Relaxed surfaces of Sr2InF7 (P21/c)

Miller indices refer to the conventional cell with roughly a = 5.5 Å, b = 12.2 Å, c = 8.3 Å, beta = 90.5°. A slab's termination, or an adsorbate's site, needn't be the most stable one. Unless it was free, the lattice is the bulk crystal's, which may come from another functional.

A (102) slab (112 F, 16 In and 32 Sr atoms), relaxed in r2SCAN:
160
Lattice="12.2885 0 0 0 13.7922 0 0 0 27.7623" pbc="T T F"
F 3.667 3.459 7.52
F 2.478 10.355 7.52
F 4.54 6.778 7.625
F 1.604 13.674 7.625
F 11.938 6.246 7.801
F 6.494 13.142 7.801
F 7.616 2.046 8.208
F 10.817 8.942 8.208
F 11.024 2.817 8.371
F 6.634 4.997 8.366
F 7.409 9.713 8.371
F 11.798 11.894 8.366
Sr 3.481 1.234 8.643
In 4.602 4.94 8.62
F 9.093 6.252 8.604
Sr 2.663 8.13 8.643
In 1.543 11.836 8.62
F 9.34 13.148 8.604
Sr 0.571 4.291 8.735
Sr 5.574 11.187 8.735
F 2.612 5.643 9.076
F 3.533 12.539 9.076
Sr 8.851 3.831 9.238
Sr 9.582 10.727 9.238
In 7.597 0.319 9.32
Sr 11.434 0.562 9.276
In 10.836 7.215 9.32
Sr 6.998 7.458 9.276
F 1.377 2.112 9.545
F 4.768 9.008 9.545
F 5.576 0.875 9.768
F 0.569 7.771 9.768
F 9.273 1.497 10.138
F 4.221 3.526 10.129
F 11.042 5.164 10.089
F 9.159 8.393 10.138
F 1.923 10.422 10.129
F 7.391 12.06 10.089
F 5.052 6.226 10.251
F 1.092 13.122 10.251
F 7.03 3.57 10.926
F 11.403 10.466 10.926
F 3.176 1.027 11.056
F 1.26 4.256 11.102
F 2.968 7.923 11.056
F 4.884 11.152 11.102
F 7.795 6.223 11.328
F 10.638 13.119 11.328
F 11.796 1.939 11.424
F 6.637 8.835 11.424
F 7.407 0.411 11.563
F 11.026 7.307 11.563
In 1.532 2.226 11.805
In 4.612 9.122 11.805
Sr 5.396 1.993 11.936
F 9.474 3.748 11.878
Sr 3.376 5.528 11.882
Sr 0.748 8.889 11.936
F 8.959 10.644 11.878
Sr 2.769 12.424 11.882
Sr 9.583 1.323 12.584
F 3.28 3.126 12.65
Sr 11.517 5.014 12.602
Sr 8.85 8.219 12.584
F 2.865 10.022 12.65
Sr 6.916 11.91 12.602
In 7.679 4.617 12.667
In 10.754 11.513 12.667
F 1.277 6.487 12.921
F 4.868 13.383 12.921
F 5.599 4.861 12.952
F 0.545 11.757 12.952
F 1.737 0.651 13.172
F 4.407 7.547 13.172
F 7.433 2.602 13.359
F 9.269 5.887 13.417
F 11 9.498 13.359
F 9.164 12.784 13.417
F 0.853 3.346 13.51
F 5.291 10.242 13.51
F 11.435 1.015 14.252
F 3.125 5.369 14.346
F 6.997 7.911 14.252
F 3.02 12.265 14.346
F 4.855 1.759 14.403
F 1.289 8.655 14.403
F 10.551 3.71 14.59
F 7.881 10.606 14.59
F 7.421 4.77 14.842
F 11.743 6.396 14.81
F 11.012 11.666 14.842
F 6.69 13.292 14.81
F 9.009 1.235 15.113
In 1.534 6.639 15.095
F 9.424 8.131 15.113
In 4.61 13.535 15.095
Sr 2.706 3.038 15.178
Sr 5.373 6.243 15.16
Sr 3.438 9.934 15.178
Sr 0.772 13.139 15.16
Sr 6.892 2.368 15.826
Sr 11.541 9.264 15.826
F 2.814 0.613 15.884
Sr 9.52 5.729 15.88
F 3.33 7.509 15.884
Sr 8.913 12.625 15.88
In 10.757 2.134 15.957
In 7.676 9.03 15.957
F 4.882 3.95 16.199
F 1.263 10.846 16.199
F 0.493 2.421 16.339
F 5.652 9.317 16.339
F 1.651 5.034 16.435
F 4.494 11.93 16.435
F 11.028 0.105 16.66
F 9.112 3.334 16.706
F 7.404 7.001 16.66
F 9.32 10.23 16.706
F 5.259 0.791 16.836
F 0.886 7.687 16.836
F 11.196 5.031 17.511
F 7.236 11.927 17.511
F 8.068 0.834 17.633
F 3.015 2.864 17.624
F 10.365 7.73 17.633
F 3.129 9.76 17.624
F 4.898 6.093 17.673
F 1.246 12.989 17.673
F 6.713 3.486 17.994
F 11.72 10.382 17.994
F 10.912 2.248 18.217
F 7.521 9.145 18.217
In 4.692 4.042 18.442
In 1.452 10.938 18.442
Sr 3.438 0.53 18.524
Sr 0.854 3.799 18.486
Sr 2.706 7.426 18.524
Sr 5.29 10.695 18.486
F 8.756 5.614 18.686
F 9.677 12.51 18.686
Sr 11.718 0.07 19.028
Sr 6.715 6.966 19.028
Sr 8.808 3.127 19.119
In 10.746 6.317 19.142
Sr 9.625 10.023 19.119
In 7.687 13.213 19.142
F 2.949 5.004 19.158
F 3.195 11.9 19.158
F 1.265 1.543 19.391
F 0.49 6.259 19.397
F 4.879 8.439 19.391
F 5.654 13.155 19.397
F 4.673 2.315 19.554
F 1.471 9.211 19.554
F 5.794 5.011 19.961
F 0.35 11.907 19.961
F 10.685 4.479 20.137
F 7.748 11.375 20.137
F 8.622 0.902 20.242
F 9.811 7.798 20.242

A (130) slab (112 F, 16 In and 32 Sr atoms), relaxed in r2SCAN:
160
Lattice="8.3016 0 0 0.1846 20.4772 0 0 0 28.0182" pbc="T T F"
F 1.239 2.033 7.796
F 1.714 11.684 7.834
F 4.946 15.565 7.845
F 6.245 2.702 7.941
F 2.353 8.362 7.93
F 2.112 18.842 7.857
F 3.672 1.284 8.132
F 6.008 12.743 8.152
F 6.014 18.799 8.306
F 6.775 8.416 8.387
F 4.864 5.064 8.545
F 4.537 9.977 8.51
In 1.876 0.296 8.642
F 7.857 15.297 8.58
Sr 4.045 17.55 8.847
Sr 2.789 3.584 8.898
F 0.235 4.623 8.931
In 2.557 10.185 8.945
Sr 0.433 7.177 8.974
F 8.404 20.178 9.009
Sr 1.577 13.816 9.076
Sr 5.797 0.616 9.222
Sr 6.752 10.755 9.266
In 6.005 14.461 9.264
Sr 7.997 17.771 9.334
Sr 4.709 7.431 9.353
In 6.549 4.021 9.463
F 1.982 16.244 9.644
F 0.628 9.627 9.661
F 2.519 6.082 9.797
F 3.956 13.959 9.77
F 3.631 19.779 9.783
F 6.743 6.149 9.994
F 7.755 13.093 10.042
F 5.971 16.5 10.081
F 4.778 2.982 10.214
F 7.41 2.197 10.262
F 2.371 11.647 10.441
F 1.924 1.35 10.483
F 3.046 8.843 10.531
F 5.182 11.262 11.024
F 6.688 19.092 11.039
F 1.279 18.315 11.145
F 5.986 8.62 11.247
F 2.411 3.952 11.277
F 0.754 7.254 11.39
F 3.738 17.498 11.382
F 1.737 14.286 11.467
F 5.891 14.32 11.463
F 4.448 6.18 11.613
F 6.697 4.212 11.66
F 5.008 0.687 11.764
F 7.695 10.952 11.796
In 1.948 16.418 11.843
F 8.185 16.005 11.851
In 2.412 5.955 12.012
Sr 3.81 13.003 12.089
Sr 2.915 19.931 12.124
Sr 0.479 2.665 12.172
Sr 1.474 9.594 12.247
Sr 6.838 6.515 12.554
Sr 7.93 13.434 12.563
Sr 5.796 16.679 12.585
F 0.315 0.126 12.724
Sr 4.675 3.081 12.68
In 5.939 10.156 12.693
In 6.753 20.136 12.844
F 3.544 15.403 12.926
F 0.65 5.159 12.955
F 3.885 9.974 13.085
F 1.702 11.927 13.051
F 2.595 1.768 13.179
F 6.74 1.814 13.29
F 7.561 8.847 13.346
F 5.891 12.191 13.403
F 4.948 19.086 13.378
F 2.374 7.468 13.471
F 7.45 18.22 13.554
F 3.154 4.769 13.663
F 1.9 17.289 13.765
F 6.648 14.93 14.253
F 5.209 6.973 14.355
F 5.989 4.274 14.547
F 1.098 13.999 14.464
F 3.6 13.133 14.64
F 2.656 20.028 14.616
F 0.802 2.895 14.672
F 1.623 9.928 14.729
F 5.768 9.974 14.839
F 4.478 1.768 14.934
F 6.846 20.292 14.968
F 7.713 6.583 15.064
F 5.003 16.817 15.092
In 1.794 12.083 15.174
In 2.424 1.586 15.325
Sr 3.688 8.661 15.338
F 8.048 11.616 15.295
Sr 2.752 15.54 15.433
Sr 1.525 5.227 15.464
Sr 0.617 18.785 15.455
Sr 6.889 2.148 15.771
Sr 7.884 9.077 15.846
Sr 5.633 12.288 15.894
Sr 4.738 19.216 15.929
In 5.951 5.787 16.007
F 0.668 0.79 16.222
In 6.6 15.801 16.175
F 0.362 16.214 16.168
F 3.355 11.055 16.254
F 3.916 5.562 16.406
F 1.666 7.53 16.358
F 7.609 4.488 16.628
F 4.81 14.721 16.636
F 2.657 17.899 16.555
F 6.811 17.934 16.551
F 5.952 7.79 16.742
F 2.377 3.122 16.772
F 7.268 13.904 16.873
F 3.182 0.48 16.994
F 1.86 13.127 16.979
F 5.317 2.899 17.488
F 6.439 10.392 17.535
F 5.992 0.095 17.578
F 3.585 8.76 17.805
F 0.954 9.545 17.757
F 2.577 15.719 17.937
F 1.621 5.593 18.024
F 0.792 19.127 17.977
F 5.844 5.66 18.221
F 4.916 12.44 18.235
F 4.592 18.26 18.248
F 7.736 2.115 18.358
F 6.566 15.975 18.374
In 1.814 7.721 18.555
Sr 3.654 4.311 18.665
Sr 0.551 14.448 18.685
Sr 1.611 0.987 18.752
Sr 2.566 11.126 18.796
In 2.542 17.758 18.754
Sr 6.971 18.404 18.942
Sr 7.93 4.565 19.044
F 0.144 12.041 19.009
In 5.806 1.557 19.074
F 8.129 7.118 19.088
Sr 5.575 8.158 19.12
Sr 4.503 14.67 19.171
In 6.487 11.446 19.376
F 0.691 16.922 19.438
F 3.826 1.765 19.509
F 3.499 6.678 19.473
F 1.588 3.326 19.631
F 2.533 13.421 19.712
F 4.691 10.458 19.887
F 2.54 19.477 19.867
F 6.01 3.38 20.088
F 2.119 9.04 20.077
F 6.649 0.058 20.184
F 7.124 9.709 20.222
F 6.436 13.378 20.161
F 3.601 16.655 20.173

A (10-2) slab (112 F, 16 In and 32 Sr atoms), relaxed in r2SCAN:
160
Lattice="12.2885 0 0 0 13.6432 0 0 0 28.0147" pbc="T T F"
F 10.446 3.138 7.459
F 11.194 6.791 7.518
F 7.987 9.959 7.459
F 7.239 13.613 7.518
F 8.755 5.946 7.637
F 9.677 12.767 7.637
F 4.092 0.931 8.093
F 2.052 7.752 8.093
In 10.561 5.023 8.312
In 7.872 11.844 8.312
Sr 8.781 1.545 8.521
Sr 9.652 8.366 8.521
F 4.927 6.704 8.581
F 1.217 13.526 8.581
F 2.972 3.382 8.676
F 3.172 10.204 8.676
F 0.235 4.495 8.753
F 5.909 11.317 8.753
F 6.51 2.721 8.867
Sr 6.794 5.251 8.878
F 11.922 9.543 8.867
Sr 11.638 12.072 8.878
Sr 0.854 2.212 9.382
F 8.978 3.955 9.397
Sr 2.668 5.765 9.399
Sr 5.29 9.034 9.382
F 9.454 10.777 9.397
Sr 3.476 12.587 9.399
F 10.952 0.735 9.526
F 7.48 7.556 9.526
In 4.558 2.257 9.587
In 1.586 9.078 9.587
F 4.86 4.393 10.12
F 10.333 6.104 10.129
F 1.285 11.215 10.12
F 8.099 12.926 10.129
F 5.372 0.356 10.304
F 0.772 7.178 10.304
F 2.826 1.297 10.437
F 3.318 8.119 10.437
F 8.906 1.781 11.013
F 9.527 8.602 11.013
F 11.365 2.758 11.064
F 7.068 9.579 11.064
F 1.751 3.782 11.192
F 7.411 5.519 11.244
F 4.393 10.603 11.192
F 11.022 12.34 11.244
In 10.725 0.829 11.688
In 7.708 7.651 11.688
F 4.923 2.438 11.754
Sr 9.551 4.229 11.828
F 1.221 9.26 11.754
Sr 8.882 11.05 11.828
F 0.497 0.482 11.903
F 5.647 7.304 11.903
F 3.101 5.851 11.962
F 3.044 12.673 11.962
Sr 6.897 0.78 12.103
Sr 11.536 7.602 12.103
Sr 5.345 4.806 12.602
Sr 0.8 11.628 12.602
F 11.771 5.153 12.723
F 9.281 6.562 12.682
F 6.662 11.975 12.723
F 9.151 13.384 12.682
Sr 2.732 1.392 12.852
F 7.426 3.163 12.872
Sr 3.413 8.214 12.852
F 11.007 9.985 12.872
In 1.534 4.788 13.008
In 4.61 11.609 13.008
F 4.86 0.117 13.453
F 1.284 6.938 13.453
F 10.513 1.749 13.563
F 7.92 8.57 13.563
F 0.884 2.841 13.665
F 3.337 3.809 13.669
F 5.261 9.663 13.665
F 2.807 10.631 13.669
F 9.481 4.299 14.346
F 7.028 5.267 14.35
F 8.952 11.12 14.346
F 11.405 12.088 14.35
F 4.369 6.359 14.452
F 1.776 13.181 14.452
F 7.428 1.17 14.562
F 11.004 7.991 14.562
In 7.679 3.32 15.007
In 10.754 10.142 15.007
F 1.282 4.944 15.143
F 4.863 11.766 15.143
Sr 8.876 6.716 15.162
Sr 9.557 13.537 15.162
F 3.137 1.545 15.333
F 5.627 2.954 15.292
F 3.007 8.367 15.333
F 0.517 9.776 15.292
Sr 11.489 3.302 15.412
Sr 6.944 10.123 15.412
Sr 5.392 0.506 15.912
Sr 0.753 7.328 15.912
F 11.791 0.804 16.111
F 9.245 2.257 16.053
F 6.642 7.626 16.111
F 9.188 9.078 16.053
Sr 3.407 3.879 16.187
Sr 2.738 10.701 16.187
In 1.564 0.457 16.327
F 11.068 5.67 16.261
In 4.581 7.279 16.327
F 7.365 12.491 16.261
F 1.266 2.589 16.771
F 7.896 4.326 16.823
F 4.878 9.411 16.771
F 10.537 11.148 16.823
F 5.22 5.35 16.951
F 2.761 6.327 17.002
F 0.924 12.172 16.951
F 3.383 13.148 17.002
F 8.97 6.811 17.578
F 9.462 13.632 17.578
F 6.916 0.93 17.711
F 11.516 7.752 17.711
F 4.189 2.003 17.886
F 11.004 3.715 17.895
F 1.955 8.825 17.886
F 7.429 10.536 17.895
In 10.702 5.851 18.428
In 7.73 12.673 18.428
F 1.336 0.552 18.488
F 4.808 7.373 18.488
Sr 8.813 2.342 18.616
F 2.834 4.153 18.617
Sr 6.999 5.895 18.633
Sr 9.62 9.164 18.616
F 3.31 10.974 18.617
Sr 11.434 12.717 18.633
Sr 0.65 2.857 19.137
F 0.366 5.387 19.147
Sr 5.494 9.679 19.137
F 5.778 12.208 19.147
F 6.379 3.612 19.262
F 9.116 4.726 19.338
F 12.054 10.434 19.262
F 9.316 11.547 19.338
F 11.072 1.403 19.433
F 7.361 8.225 19.433
Sr 2.637 6.563 19.494
Sr 3.507 13.385 19.494
In 4.416 3.085 19.702
In 1.728 9.907 19.702
F 8.196 0.355 19.921
F 10.236 7.177 19.921
F 2.611 2.162 20.378
F 3.533 8.984 20.378
F 5.05 1.317 20.496
F 1.094 8.138 20.496
F 4.302 4.97 20.556
F 1.843 11.792 20.556

A (120) slab (84 F, 12 In and 24 Sr atoms), relaxed in r2SCAN:
120
Lattice="8.3016 0 0 0.1231 16.4395 0 0 0 29.2969" pbc="T T F"
F 3.328 0.203 7.627
F 1.901 13.858 8.319
F 5.929 14.029 8.522
F 8.254 15.718 8.481
F 4.978 10.808 8.746
In 1.968 15.876 8.748
Sr 5.807 16.313 9.15
Sr 3.984 12.856 9.361
F 1.742 7.19 9.51
F 7.807 10.77 9.541
F 5.918 8.183 9.704
Sr 7.923 13.247 9.77
F 3.673 15.288 9.854
F 1.754 0.919 10.136
F 2.378 3.971 10.264
Sr 1.505 9.45 10.383
In 5.971 10.077 10.448
F 1.897 11.93 10.388
F 4.514 5.653 10.527
F 7.297 0.928 10.585
F 6.767 4.087 10.631
F 5.89 12.243 10.75
In 2.532 5.937 10.926
F 3.881 9.885 11.013
F 6.513 14.927 11.115
Sr 6.712 6.49 11.206
F 1.286 14.423 11.161
F 4.817 0.886 11.287
Sr 0.429 2.832 11.357
F 7.678 8.976 11.456
F 0.612 5.531 11.699
Sr 4.701 3.384 11.802
F 3.675 13.525 11.805
F 2.298 7.691 12.097
Sr 2.858 16.127 12.137
F 8.119 12.374 12.37
In 1.878 12.645 12.449
In 6.644 0.099 12.529
F 2.567 2.178 12.541
F 1.603 10.505 12.611
F 5.865 10.498 12.611
F 6.699 2.265 12.722
F 3.063 4.994 12.759
F 5.1 7.423 12.761
F 0.416 0.442 12.856
Sr 5.747 13.069 13.138
F 4.953 15.621 13.322
F 6.017 4.944 13.397
Sr 3.717 9.351 13.47
F 7.63 7.288 13.581
F 7.394 14.773 13.682
F 0.763 3.621 13.781
F 3.446 11.885 13.781
Sr 7.875 9.781 13.933
F 1.828 13.97 14.072
Sr 1.427 6.077 14.248
F 4.465 2.633 14.254
F 2.572 0.366 14.461
In 5.877 6.659 14.631
F 1.678 8.535 14.63
F 6.623 0.65 14.667
In 2.425 2.526 14.666
F 5.73 8.82 14.836
Sr 6.875 3.108 15.048
F 3.837 6.552 15.043
F 6.597 11.655 15.225
Sr 0.549 15.844 15.364
F 7.539 5.565 15.515
F 4.979 13.74 15.516
F 1.031 10.853 15.615
F 0.671 1.898 15.716
Sr 4.708 16.274 15.827
F 2.284 4.242 15.9
F 3.471 10.004 15.975
Sr 2.677 12.556 16.159
F 7.886 8.743 16.441
F 3.202 1.762 16.536
F 5.239 4.191 16.538
F 1.602 6.921 16.575
F 2.559 15.127 16.686
F 6.822 15.12 16.686
F 5.734 7.008 16.756
In 1.658 9.086 16.768
In 6.546 12.98 16.848
F 0.306 13.251 16.927
F 6.004 1.494 17.2
Sr 5.567 9.498 17.16
Sr 3.6 5.802 17.495
F 4.75 12.1 17.492
F 7.689 3.654 17.598
F 0.624 0.21 17.841
Sr 7.873 6.354 17.94
F 3.485 8.299 18.01
Sr 1.589 2.696 18.09
F 7.138 11.202 18.136
F 1.911 10.698 18.182
F 4.544 15.74 18.284
In 5.769 3.249 18.371
F 2.534 13.382 18.547
F 1.535 5.099 18.666
F 1.005 8.258 18.712
F 3.788 3.532 18.77
In 2.454 15.548 18.849
F 6.528 13.695 18.909
Sr 6.92 16.175 18.914
F 5.923 5.215 19.033
F 6.547 8.267 19.161
F 4.752 10.337 19.443
Sr 0.502 12.378 19.527
F 2.384 1.002 19.593
F 6.56 1.995 19.787
F 0.617 14.855 19.756
Sr 4.441 12.769 19.936
Sr 2.617 9.312 20.147
In 6.457 9.749 20.549
F 3.446 14.817 20.551
F 0.17 9.907 20.816
F 2.495 11.596 20.775
F 6.523 11.767 20.978
F 4.973 8.983 21.67
